Relaxed structures from a DFT study of an adlayer of atomic O on Si-terminated MnP-type RhSi(011) (axes b < a < c)

They can include metastable forms and reference structures, such as a clean host or a free molecule. Learned potentials proposed many of the starting structures, and made any amorphous part.

A slab (O21Rh48Si48), relaxed in rev-vdW-DF2 with the first 48 atoms held:
117
Lattice="13.2151 0 0 -5.5688 11.9845 0 0 0 22.5" pbc="T T F"
Si 12.645 1.027 6
Si 5.431 1.414 6
Si 7.949 4.023 6
Si 0.735 4.41 6
Si 3.253 7.019 6
Si 9.255 7.406 6
Si -1.443 10.016 6
Si 4.559 10.403 6
Rh 10.353 0.718 6.726
Rh 1.421 2.201 6.726
Rh 5.657 3.714 6.726
Rh 9.94 5.197 6.726
Rh 0.961 6.71 6.726
Rh 5.244 8.194 6.726
Rh -3.735 9.707 6.726
Rh 0.548 11.19 6.726
Rh 3.475 0.243 6.992
Rh 7.711 1.756 6.992
Rh -1.221 3.239 6.992
Rh 3.015 4.752 6.992
Rh 7.298 6.235 6.992
Rh -1.681 7.748 6.992
Rh 2.602 9.231 6.992
Rh 6.838 10.744 6.992
Si 3.701 2.543 7.718
Si 9.702 2.93 7.718
Si -0.995 5.539 7.718
Si 5.006 5.926 7.718
Si 7.524 8.535 7.718
Si 0.31 8.922 7.718
Si 2.828 11.531 7.718
Si -4.386 11.918 7.718
Si 0.161 2.173 8.795
Si 6.162 2.559 8.795
Si 8.68 5.169 8.795
Si 1.466 5.556 8.795
Si 3.984 8.165 8.795
Si -3.23 8.552 8.795
Si -0.712 11.161 8.795
Si 5.289 11.548 8.795
Rh 6.848 0.35 9.521
Rh 11.084 1.863 9.521
Rh 2.152 3.346 9.521
Rh 6.388 4.859 9.521
Rh -2.544 6.343 9.521
Rh 1.692 7.856 9.521
Rh 5.975 9.339 9.521
Rh -3.004 10.852 9.521
Rh -0.519 4.31 9.524
Rh 3.292 10.281 9.511
Rh 8.058 7.352 9.649
Rh 4.234 1.373 9.708
Rh -0.933 8.975 9.749
Rh 8.453 2.951 9.794
Rh 3.737 5.936 9.832
Rh 7.56 11.95 9.808
Si 9.114 0.63 10.32
Si -0.271 6.649 10.321
Si 8.229 9.709 10.419
Si 4.438 3.675 10.488
Si 1.952 1.216 10.584
Si 5.775 7.185 10.564
Si 11.173 3.551 11.224
Si 1.839 9.508 11.245
Si 0.146 11.95 11.509
Si -2.514 9.713 11.634
Si 11.724 0.869 11.69
Si 6.992 3.658 11.689
Si 2.374 6.858 11.742
Si 9.645 5.918 11.753
Rh 7.206 5.979 12.036
Rh -1.622 7.524 11.991
Rh 8.902 8.221 12.044
Rh 3.874 10.713 11.996
Rh 7.687 1.149 12.078
Rh -0.102 4.778 12.055
Rh 3.38 0.109 12.167
Rh 5.063 2.193 12.246
Rh 3.062 4.197 12.248
Rh 6.904 10.182 12.223
Rh 0.652 0.725 12.443
Rh 9.299 3.726 12.531
Rh 4.55 6.667 12.465
Rh -0.076 9.853 12.469
O 10.676 0.192 12.857
O 1.247 6.201 12.869
Si 1.04 2.964 13.069
Si 4.898 8.887 13.137
O -2.941 10.367 13.225
O 6.207 3.673 13.283
O -2.675 6.311 13.284
Rh 11.969 2.63 13.363
Rh 2.593 8.673 13.359
O 8.824 1.998 13.627
O -0.498 8.104 13.584
Si 2.361 11.332 13.644
O 7.767 7.148 13.727
O 3.825 1.152 13.944
Si 4.86 4.536 13.919
Si -1.532 5.202 13.853
Si -4.511 10.645 13.882
Si 7.257 8.645 14.108
O 1.131 10.375 14.094
Si 3.282 2.661 14.227
Si 0.545 7.002 14.241
Si 9.958 0.957 14.257
O 10.675 4.005 14.3
O 5.192 6.049 14.333
O 1.005 0.186 14.397
O 1.703 2.924 14.62
O 5.693 8.844 14.619
O -0.48 5.892 14.919
O 3.386 11.777 14.871
O 11.251 1.508 14.974
O 1.801 7.623 14.973
O 8.37 9.475 15.016
O 4.328 3.543 15.148

A slab (O21Rh48Si48), relaxed in rev-vdW-DF2 with the first 48 atoms held:
117
Lattice="13.2151 0 0 -5.5688 11.9845 0 0 0 22.5" pbc="T T F"
Si 12.645 1.027 6
Si 5.431 1.414 6
Si 7.949 4.023 6
Si 0.735 4.41 6
Si 3.253 7.019 6
Si 9.255 7.406 6
Si -1.443 10.016 6
Si 4.559 10.403 6
Rh 10.353 0.718 6.726
Rh 1.421 2.201 6.726
Rh 5.657 3.714 6.726
Rh 9.94 5.197 6.726
Rh 0.961 6.71 6.726
Rh 5.244 8.194 6.726
Rh -3.735 9.707 6.726
Rh 0.548 11.19 6.726
Rh 3.475 0.243 6.992
Rh 7.711 1.756 6.992
Rh -1.221 3.239 6.992
Rh 3.015 4.752 6.992
Rh 7.298 6.235 6.992
Rh -1.681 7.748 6.992
Rh 2.602 9.231 6.992
Rh 6.838 10.744 6.992
Si 3.701 2.543 7.718
Si 9.702 2.93 7.718
Si -0.995 5.539 7.718
Si 5.006 5.926 7.718
Si 7.524 8.535 7.718
Si 0.31 8.922 7.718
Si 2.828 11.531 7.718
Si -4.386 11.918 7.718
Si 0.161 2.173 8.795
Si 6.162 2.559 8.795
Si 8.68 5.169 8.795
Si 1.466 5.556 8.795
Si 3.984 8.165 8.795
Si -3.23 8.552 8.795
Si -0.712 11.161 8.795
Si 5.289 11.548 8.795
Rh 6.848 0.35 9.521
Rh 11.084 1.863 9.521
Rh 2.152 3.346 9.521
Rh 6.388 4.859 9.521
Rh -2.544 6.343 9.521
Rh 1.692 7.856 9.521
Rh 5.975 9.339 9.521
Rh -3.004 10.852 9.521
Rh 3.301 10.307 9.534
Rh -0.494 4.317 9.579
Rh 4.223 1.347 9.658
Rh 3.78 5.959 9.737
Rh 8.039 7.346 9.72
Rh -0.972 8.977 9.651
Rh 7.547 11.94 9.707
Rh 8.459 2.952 9.797
Si -0.277 6.756 10.303
Si 8.238 9.736 10.345
Si 9.138 0.661 10.408
Si 4.457 3.686 10.375
Si 1.926 1.081 10.458
Si 10.547 4.045 10.557
Si 5.637 7.194 10.72
Si 1.84 9.539 11.321
Si 9.438 6.159 11.57
Si 0.198 11.878 11.623
Si 11.402 0.443 11.745
Si 0.919 3.154 11.762
Si 6.935 3.704 11.83
Si 2.518 6.967 11.79
Rh 3.413 0.049 12.004
Rh -0.404 5.164 12.009
Rh -1.558 7.857 12.019
Rh 3.92 10.883 12.049
Rh 5.074 2.176 12.094
Rh 3.307 4.62 12.063
Rh 7.157 6.008 12.091
Rh 6.757 10.329 12.085
Rh 7.717 1.248 12.159
Rh 11.82 2.832 12.189
Rh 8.805 8.57 12.241
Rh 0.696 0.809 12.364
Rh 9.227 4.011 12.418
O 1.169 6.314 12.657
Si 4.998 9.05 12.815
Si -2.422 9.918 12.759
Rh 0.101 9.895 12.833
Rh 4.616 6.793 12.918
O -3.134 6.988 12.873
O 1.965 3.344 13.119
O 11.166 1.125 13.306
O 6.124 3.57 13.42
Rh 2.634 8.747 13.421
Si 3.153 2.213 13.585
O 8.794 2.349 13.652
O 2.326 0.844 13.83
O -0.634 7.962 13.824
O 7.743 11.144 13.829
Si 2.767 11.573 13.908
Si 4.695 4.254 14.013
O 10.113 4.859 14.043
O 7.508 6.272 14.132
Si -1.683 4.116 14.217
Si 0.445 6.755 14.166
Si 7.332 7.849 14.175
O 5.714 8.319 14.181
Si -4.489 9.901 14.2
Si 10.079 1.694 14.443
O -2.863 10.098 14.392
O 1.625 10.508 14.393
O -0.425 5.286 14.5
O 4.741 5.671 14.703
O 3.913 3.014 14.817
O 1.697 7.392 14.911
O 9.327 0.335 15.055
O 11.063 2.782 15.228
O 8.063 8.835 15.286

A slab (O22Rh48Si48), relaxed in rev-vdW-DF2 with the first 48 atoms held:
118
Lattice="13.2151 0 0 -5.5688 11.9845 0 0 0 22.5" pbc="T T F"
Si 12.645 1.027 6
Si 5.431 1.414 6
Si 7.949 4.023 6
Si 0.735 4.41 6
Si 3.253 7.019 6
Si 9.255 7.406 6
Si -1.443 10.016 6
Si 4.559 10.403 6
Rh 10.353 0.718 6.726
Rh 1.421 2.201 6.726
Rh 5.657 3.714 6.726
Rh 9.94 5.197 6.726
Rh 0.961 6.71 6.726
Rh 5.244 8.194 6.726
Rh -3.735 9.707 6.726
Rh 0.548 11.19 6.726
Rh 3.475 0.243 6.992
Rh 7.711 1.756 6.992
Rh -1.221 3.239 6.992
Rh 3.015 4.752 6.992
Rh 7.298 6.235 6.992
Rh -1.681 7.748 6.992
Rh 2.602 9.231 6.992
Rh 6.838 10.744 6.992
Si 3.701 2.543 7.718
Si 9.702 2.93 7.718
Si -0.995 5.539 7.718
Si 5.006 5.926 7.718
Si 7.524 8.535 7.718
Si 0.31 8.922 7.718
Si 2.828 11.531 7.718
Si -4.386 11.918 7.718
Si 0.161 2.173 8.795
Si 6.162 2.559 8.795
Si 8.68 5.169 8.795
Si 1.466 5.556 8.795
Si 3.984 8.165 8.795
Si -3.23 8.552 8.795
Si -0.712 11.161 8.795
Si 5.289 11.548 8.795
Rh 6.848 0.35 9.521
Rh 11.084 1.863 9.521
Rh 2.152 3.346 9.521
Rh 6.388 4.859 9.521
Rh -2.544 6.343 9.521
Rh 1.692 7.856 9.521
Rh 5.975 9.339 9.521
Rh -3.004 10.852 9.521
Rh 3.32 10.318 9.638
Rh 4.233 1.371 9.681
Rh 8.446 2.981 9.747
Rh -0.461 4.397 9.731
Rh 3.753 5.952 9.661
Rh 8.029 7.358 9.704
Rh -0.948 8.908 9.672
Rh 7.58 11.969 9.718
Si 9.083 0.776 10.247
Si 8.238 9.739 10.347
Si 4.419 3.768 10.356
Si 1.949 1.055 10.49
Si 10.468 4.061 10.492
Si -0.174 6.712 10.468
Si 5.662 7.044 10.603
Si 0.979 10.04 10.594
Si 9.441 6.128 11.62
Si 1.084 3.297 11.721
Si 6.821 3.751 11.718
Si 4.814 9.178 11.748
Si -2.217 9.902 11.814
Si 5.665 0.059 11.906
Si 11.508 0.769 11.877
Rh 4.086 11.371 11.907
Rh 7.647 1.51 11.96
Rh 3.007 4.714 11.993
Rh -1.635 7.658 12.033
Rh 6.834 10.535 12.017
Rh 4.904 2.365 12.065
Rh -1.329 3.103 12.08
Rh 8.858 8.433 12.105
Rh 3.319 0.176 12.226
Rh 7.181 6.219 12.192
Rh 2.435 9.109 12.185
Si 2.005 6.888 12.343
Rh 0.575 0.895 12.419
Rh 9.069 3.824 12.381
Rh 0.205 5.402 12.365
Rh 4.342 7.095 12.711
Rh -0.043 9.856 12.862
O -2.84 6.287 13.046
O 6.217 4.636 13.058
O 1.543 2.546 13.195
O -3.363 10.002 13.222
O 6.549 0.313 13.403
O 10.979 1.7 13.366
O 5.587 8.857 13.384
O -1.013 4.295 13.671
Si 9.304 1.606 13.789
O 0.954 6.766 13.798
Si 7.152 8.398 13.816
Si -4.82 10.681 13.824
Si 3.192 2.545 13.873
Si 4.648 4.618 13.895
O 3.944 11.812 13.861
O 3.337 0.947 14.114
O 4.901 2.963 14.232
O 2.944 4.196 14.233
Si -2.281 5.2 14.232
O 7.4 6.86 14.158
Si -0.571 7.459 14.201
O 1.984 10.105 14.162
Si 2.295 11.69 14.285
O 0.729 0.187 14.38
O 9.676 4.238 14.478
O 4.689 6.124 14.466
O -0.51 8.967 14.695
O 7.771 9.527 14.85
O 8.215 1.214 15.075
O -1.442 6.355 15.1

A slab (O22Rh48Si48), relaxed in rev-vdW-DF2 with the first 48 atoms held:
118
Lattice="13.2151 0 0 -5.5688 11.9845 0 0 0 22.5" pbc="T T F"
Si 12.645 1.027 6
Si 5.431 1.414 6
Si 7.949 4.023 6
Si 0.735 4.41 6
Si 3.253 7.019 6
Si 9.255 7.406 6
Si -1.443 10.016 6
Si 4.559 10.403 6
Rh 10.353 0.718 6.726
Rh 1.421 2.201 6.726
Rh 5.657 3.714 6.726
Rh 9.94 5.197 6.726
Rh 0.961 6.71 6.726
Rh 5.244 8.194 6.726
Rh -3.735 9.707 6.726
Rh 0.548 11.19 6.726
Rh 3.475 0.243 6.992
Rh 7.711 1.756 6.992
Rh -1.221 3.239 6.992
Rh 3.015 4.752 6.992
Rh 7.298 6.235 6.992
Rh -1.681 7.748 6.992
Rh 2.602 9.231 6.992
Rh 6.838 10.744 6.992
Si 3.701 2.543 7.718
Si 9.702 2.93 7.718
Si -0.995 5.539 7.718
Si 5.006 5.926 7.718
Si 7.524 8.535 7.718
Si 0.31 8.922 7.718
Si 2.828 11.531 7.718
Si -4.386 11.918 7.718
Si 0.161 2.173 8.795
Si 6.162 2.559 8.795
Si 8.68 5.169 8.795
Si 1.466 5.556 8.795
Si 3.984 8.165 8.795
Si -3.23 8.552 8.795
Si -0.712 11.161 8.795
Si 5.289 11.548 8.795
Rh 6.848 0.35 9.521
Rh 11.084 1.863 9.521
Rh 2.152 3.346 9.521
Rh 6.388 4.859 9.521
Rh -2.544 6.343 9.521
Rh 1.692 7.856 9.521
Rh 5.975 9.339 9.521
Rh -3.004 10.852 9.521
Rh -0.433 4.367 9.615
Rh 8.023 7.335 9.646
Rh 3.307 10.3 9.643
Rh 4.221 1.35 9.657
Rh 8.417 3.017 9.679
Rh 3.742 5.989 9.705
Rh -0.915 8.973 9.763
Rh 7.615 11.97 9.793
Si 9.063 0.757 10.088
Si 4.356 3.774 10.234
Si -0.219 6.676 10.369
Si 8.299 9.679 10.363
Si 5.77 7.057 10.498
Si 1.085 10.036 10.534
Si 1.953 1.05 10.577
Rh 5.062 11.598 11.331
Rh 5.938 2.732 11.528
Si 10.01 2.965 11.489
Si 9.562 5.845 11.618
Si 2.221 6.663 11.826
Si 4.859 9.151 11.754
Si 5.902 0.309 11.885
Rh -0.958 2.688 11.861
Si -2.418 9.662 11.935
Rh 8.177 1.56 12.048
Rh 3.141 4.532 12.04
Rh 7.28 5.756 12.038
Rh -1.601 7.427 12.004
Rh -1.982 11.906 11.991
Rh 0.36 5.103 12.061
Rh 8.902 8.137 12.053
Rh 2.564 8.912 12.058
Si 1.458 3.008 12.197
Rh 7.268 10.471 12.228
Rh 4.65 6.81 12.477
Rh -0.139 9.794 12.525
Rh 1.051 0.711 12.784
Si 11.996 0.681 12.977
O -2.616 5.773 12.988
O 3.635 11.877 13.024
O 4.417 2.937 13.133
Si 7.295 3.727 13.226
O 5.788 9.189 13.226
O 1.324 6.678 13.358
O 0.984 11.562 13.352
O -3.169 9.483 13.513
O -0.675 3.996 13.583
Si 7.117 8.223 13.656
O 1.906 2.428 13.793
Rh 9.44 3.228 13.775
O 6.546 6.716 13.819
Si -0.125 7.39 13.868
O 3.866 0.449 13.994
O 4.03 5.366 14.046
O 2.789 9.555 14.003
Si 2.453 11.098 14.011
Si -4.551 10.243 14.114
Si 3.462 1.964 14.2
Si 9.572 1.026 14.33
Si -1.734 5.05 14.275
O 11.195 0.713 14.447
O 0.048 8.9 14.376
Si 4.76 4.008 14.47
O 6.376 3.899 14.617
O -4.382 11.706 14.7
O -0.873 6.318 14.885
O 7.846 9.017 14.918
O 8.489 0.137 15.25
O 10.392 4.311 15.188
O 3.947 2.938 15.456

A slab (O22Rh48Si48), relaxed in rev-vdW-DF2 with the first 48 atoms held:
118
Lattice="13.2151 0 0 -5.5688 11.9845 0 0 0 22.5" pbc="T T F"
Si 12.645 1.027 6
Si 5.431 1.414 6
Si 7.949 4.023 6
Si 0.735 4.41 6
Si 3.253 7.019 6
Si 9.255 7.406 6
Si -1.443 10.016 6
Si 4.559 10.403 6
Rh 10.353 0.718 6.726
Rh 1.421 2.201 6.726
Rh 5.657 3.714 6.726
Rh 9.94 5.197 6.726
Rh 0.961 6.71 6.726
Rh 5.244 8.194 6.726
Rh -3.735 9.707 6.726
Rh 0.548 11.19 6.726
Rh 3.475 0.243 6.992
Rh 7.711 1.756 6.992
Rh -1.221 3.239 6.992
Rh 3.015 4.752 6.992
Rh 7.298 6.235 6.992
Rh -1.681 7.748 6.992
Rh 2.602 9.231 6.992
Rh 6.838 10.744 6.992
Si 3.701 2.543 7.718
Si 9.702 2.93 7.718
Si -0.995 5.539 7.718
Si 5.006 5.926 7.718
Si 7.524 8.535 7.718
Si 0.31 8.922 7.718
Si 2.828 11.531 7.718
Si -4.386 11.918 7.718
Si 0.161 2.173 8.795
Si 6.162 2.559 8.795
Si 8.68 5.169 8.795
Si 1.466 5.556 8.795
Si 3.984 8.165 8.795
Si -3.23 8.552 8.795
Si -0.712 11.161 8.795
Si 5.289 11.548 8.795
Rh 6.848 0.35 9.521
Rh 11.084 1.863 9.521
Rh 2.152 3.346 9.521
Rh 6.388 4.859 9.521
Rh -2.544 6.343 9.521
Rh 1.692 7.856 9.521
Rh 5.975 9.339 9.521
Rh -3.004 10.852 9.521
Rh 4.232 1.381 9.683
Rh 8.44 2.961 9.721
Rh -0.472 4.376 9.706
Rh 3.756 5.964 9.691
Rh 8.033 7.355 9.699
Rh -0.926 8.951 9.732
Rh 3.349 10.343 9.659
Rh 7.577 11.962 9.701
Si 9.129 0.754 10.35
Si 4.431 3.75 10.36
Si -0.17 6.714 10.447
Si 8.22 9.742 10.358
Si 1.924 1.05 10.485
Si 10.448 4.02 10.54
Si 1.046 10.083 10.49
Si 5.695 7.065 10.554
Si 9.425 6.044 11.635
Si 6.838 3.711 11.675
Si 4.79 9.239 11.741
Si 1.025 3.215 11.752
Si -2.458 9.833 11.796
Si 5.74 0.093 11.942
Rh 7.597 1.461 12.004
Rh -1.331 2.866 11.992
Rh 2.991 4.618 11.986
Rh -1.679 7.594 11.974
Rh 2.485 9.016 12.003
Rh 3.318 0.108 12.147
Rh 4.905 2.344 12.11
Rh 8.768 8.389 12.12
Rh 6.778 10.582 12.063
Rh 7.158 6.151 12.153
Rh 4.011 11.476 12.193
Rh 0.215 5.355 12.273
Si 2.01 6.812 12.399
Rh 0.59 0.863 12.487
Rh 9.127 3.82 12.497
Rh -0.229 9.778 12.54
Rh 4.376 6.995 12.583
Si 11.472 0.729 12.888
O -2.867 6.335 13.05
O 6.246 4.554 13.057
O 1.509 2.532 13.265
O -3.47 9.893 13.291
O 5.474 8.755 13.356
O -1.067 4.24 13.544
O 0.755 11.432 13.514
O 8.426 2.188 13.793
O 0.995 6.727 13.814
Si 7.042 8.38 13.822
Si 3.174 2.534 13.861
Si 4.672 4.586 13.895
Si -4.895 10.631 13.886
Si 2.3 10.869 13.907
O 3.374 0.924 14.005
O 7.392 6.85 14.102
Si -0.51 7.464 14.123
O 2.433 9.29 14.098
Si 9.335 0.893 14.166
O 2.949 4.203 14.19
Si -2.223 5.225 14.188
O 4.881 2.941 14.288
O 0.795 0.131 14.443
O 4.699 6.11 14.409
O 10.941 1.097 14.472
O 9.682 4.374 14.49
O -0.466 9.004 14.51
O 7.625 9.495 14.887
O -1.363 6.369 15.038
O 2.916 11.827 15.117

A slab (O24Rh48Si48), relaxed in rev-vdW-DF2 with the first 48 atoms held:
120
Lattice="13.2151 0 0 -5.5688 11.9845 0 0 0 22.5" pbc="T T F"
Si 12.645 1.027 6
Si 5.431 1.414 6
Si 7.949 4.023 6
Si 0.735 4.41 6
Si 3.253 7.019 6
Si 9.255 7.406 6
Si -1.443 10.016 6
Si 4.559 10.403 6
Rh 10.353 0.718 6.726
Rh 1.421 2.201 6.726
Rh 5.657 3.714 6.726
Rh 9.94 5.197 6.726
Rh 0.961 6.71 6.726
Rh 5.244 8.194 6.726
Rh -3.735 9.707 6.726
Rh 0.548 11.19 6.726
Rh 3.475 0.243 6.992
Rh 7.711 1.756 6.992
Rh -1.221 3.239 6.992
Rh 3.015 4.752 6.992
Rh 7.298 6.235 6.992
Rh -1.681 7.748 6.992
Rh 2.602 9.231 6.992
Rh 6.838 10.744 6.992
Si 3.701 2.543 7.718
Si 9.702 2.93 7.718
Si -0.995 5.539 7.718
Si 5.006 5.926 7.718
Si 7.524 8.535 7.718
Si 0.31 8.922 7.718
Si 2.828 11.531 7.718
Si -4.386 11.918 7.718
Si 0.161 2.173 8.795
Si 6.162 2.559 8.795
Si 8.68 5.169 8.795
Si 1.466 5.556 8.795
Si 3.984 8.165 8.795
Si -3.23 8.552 8.795
Si -0.712 11.161 8.795
Si 5.289 11.548 8.795
Rh 6.848 0.35 9.521
Rh 11.084 1.863 9.521
Rh 2.152 3.346 9.521
Rh 6.388 4.859 9.521
Rh -2.544 6.343 9.521
Rh 1.692 7.856 9.521
Rh 5.975 9.339 9.521
Rh -3.004 10.852 9.521
Rh 4.199 1.341 9.633
Rh 8.432 2.975 9.688
Rh -0.443 4.388 9.696
Rh 3.731 5.899 9.718
Rh -0.953 8.943 9.729
Rh 3.355 10.389 9.711
Rh 7.58 11.931 9.653
Rh 8.097 7.446 9.854
Si 9.12 0.786 10.441
Si 1.914 1.149 10.439
Si 10.571 4.008 10.438
Si -0.289 6.732 10.432
Si 4.481 3.647 10.461
Si 5.733 7.066 10.492
Si 8.192 9.827 10.595
Si 1.039 10.087 10.553
Si 9.277 6.102 11.542
Si 2.05 6.552 11.548
Si 4.921 9.695 11.683
Si 5.702 0.751 11.83
Si -2.616 10.397 11.859
Rh 6.26 11.627 11.939
Rh 2.72 4.33 11.954
Rh 7.019 5.919 12.009
Rh -1.852 7.528 11.966
Rh 2.56 9.357 12.145
Rh 3.662 1.736 12.225
Rh 7.717 1.747 12.173
Rh 9.28 3.846 12.25
Rh 0.133 5.455 12.289
Rh 11.869 2.82 12.402
Rh -0.503 9.6 12.351
Rh 3.731 11.695 12.431
Rh 0.955 0.934 12.463
Rh 8.927 8.871 12.458
Rh 5.451 3.64 12.562
Rh 4.419 6.168 12.601
O -2.775 11.867 12.68
O 2.661 7.42 12.808
O 5.105 8.45 12.809
Si 0.896 3.166 13.03
O 9.862 6.567 13.092
O 0.222 11.561 13.108
O 7.341 4.309 13.382
O 7.365 7.471 13.515
Si 11.408 1.067 13.814
O 10.722 4.189 13.801
Si 1.754 11.348 13.803
O -4.519 10.284 13.905
Si 7.185 10.848 13.994
O 4.255 2.746 14.085
O 0.451 6.332 14.083
O 2.142 9.809 14.087
Si -0.773 7.387 14.181
Si 6.066 8.224 14.16
Si 3.053 3.901 14.262
O -0.61 8.985 14.329
Si 10.251 5.618 14.443
Si 8.428 1.637 14.497
O 1.548 3.283 14.602
O 10.051 1.337 14.726
O 12.505 0.303 14.826
O 6.301 9.699 14.784
Si 4.945 5.79 14.882
Si 7.609 4.424 15.012
O 7.544 0.361 15.092
O -1.912 6.629 15.155
O 8.883 5.409 15.311
O 5.219 7.364 15.276
O 3.559 5.027 15.365
O 8.006 2.91 15.455
O 6.2 4.975 15.595

A slab (O24Rh48Si48), relaxed in rev-vdW-DF2 with the first 48 atoms held:
120
Lattice="13.2151 0 0 -5.5688 11.9845 0 0 0 22.5" pbc="T T F"
Si 12.645 1.027 6
Si 5.431 1.414 6
Si 7.949 4.023 6
Si 0.735 4.41 6
Si 3.253 7.019 6
Si 9.255 7.406 6
Si -1.443 10.016 6
Si 4.559 10.403 6
Rh 10.353 0.718 6.726
Rh 1.421 2.201 6.726
Rh 5.657 3.714 6.726
Rh 9.94 5.197 6.726
Rh 0.961 6.71 6.726
Rh 5.244 8.194 6.726
Rh -3.735 9.707 6.726
Rh 0.548 11.19 6.726
Rh 3.475 0.243 6.992
Rh 7.711 1.756 6.992
Rh -1.221 3.239 6.992
Rh 3.015 4.752 6.992
Rh 7.298 6.235 6.992
Rh -1.681 7.748 6.992
Rh 2.602 9.231 6.992
Rh 6.838 10.744 6.992
Si 3.701 2.543 7.718
Si 9.702 2.93 7.718
Si -0.995 5.539 7.718
Si 5.006 5.926 7.718
Si 7.524 8.535 7.718
Si 0.31 8.922 7.718
Si 2.828 11.531 7.718
Si -4.386 11.918 7.718
Si 0.161 2.173 8.795
Si 6.162 2.559 8.795
Si 8.68 5.169 8.795
Si 1.466 5.556 8.795
Si 3.984 8.165 8.795
Si -3.23 8.552 8.795
Si -0.712 11.161 8.795
Si 5.289 11.548 8.795
Rh 6.848 0.35 9.521
Rh 11.084 1.863 9.521
Rh 2.152 3.346 9.521
Rh 6.388 4.859 9.521
Rh -2.544 6.343 9.521
Rh 1.692 7.856 9.521
Rh 5.975 9.339 9.521
Rh -3.004 10.852 9.521
Rh 8.426 2.912 9.742
Rh -0.457 4.426 9.717
Rh 3.744 5.942 9.741
Rh 8.043 7.379 9.675
Rh -0.949 8.929 9.744
Rh 3.35 10.395 9.704
Rh 7.561 11.945 9.717
Rh 4.231 1.399 9.757
Si 9.153 0.681 10.442
Si 4.459 3.698 10.433
Si 10.394 4.083 10.431
Si 8.298 9.681 10.386
Si 1.893 1.103 10.456
Si -0.243 6.72 10.519
Si 5.694 7.099 10.501
Si 0.978 10.115 10.53
Si 11.472 0.605 11.579
Si 6.8 3.555 11.56
Si 2.089 6.598 11.629
Si 1.007 3.419 11.697
Si 5.551 0.278 11.794
Si 9.569 6.188 11.793
Si 4.841 9.243 11.823
Si -2.613 9.758 11.856
Rh 7.155 6.249 12.045
Rh 2.491 9.216 12.017
Rh 6.884 10.451 12.019
Rh 3.143 0.042 12.06
Rh 7.688 1.349 12.072
Rh -1.4 3.383 12.065
Rh 3.09 4.473 12.096
Rh -1.759 7.563 12.086
Rh 8.728 8.378 12.287
Rh 0.57 0.875 12.429
Rh 4.95 2.471 12.386
Rh 4.066 11.426 12.429
Rh 9.106 3.634 12.467
Rh 0.168 5.506 12.51
Rh -0.383 9.989 12.526
Rh 4.45 6.846 12.559
O 11.83 1.577 12.899
O 7.226 4.444 12.915
O 2.477 7.491 13.007
O 1.087 2.706 13.336
O 9.673 5.469 13.329
O 5.137 8.685 13.518
O -3.501 9.858 13.479
O 0.107 11.716 13.58
O 3.405 1.326 13.713
Si 2.666 2.753 13.842
O -1.211 4.486 13.755
Si 6.773 8.662 13.839
O 2.513 10.342 13.758
O 7.385 7.16 13.887
Si 1.727 11.763 13.891
Si -4.911 10.682 13.973
O 5.384 3.385 14.149
O 10.141 0.339 14.161
Si -0.439 7.658 14.206
Si 9.007 1.488 14.32
Si 4.268 4.546 14.335
O 0.619 6.469 14.27
O 0.846 0.205 14.43
O -1.982 7.09 14.352
O 9.322 3.039 14.45
O 4.569 6.087 14.537
O -0.174 9.194 14.459
Si -2.366 5.414 14.571
O 7.435 9.656 14.977
O 7.736 0.753 15.142
O 2.972 3.764 15.099
O 10.557 5.11 16.054
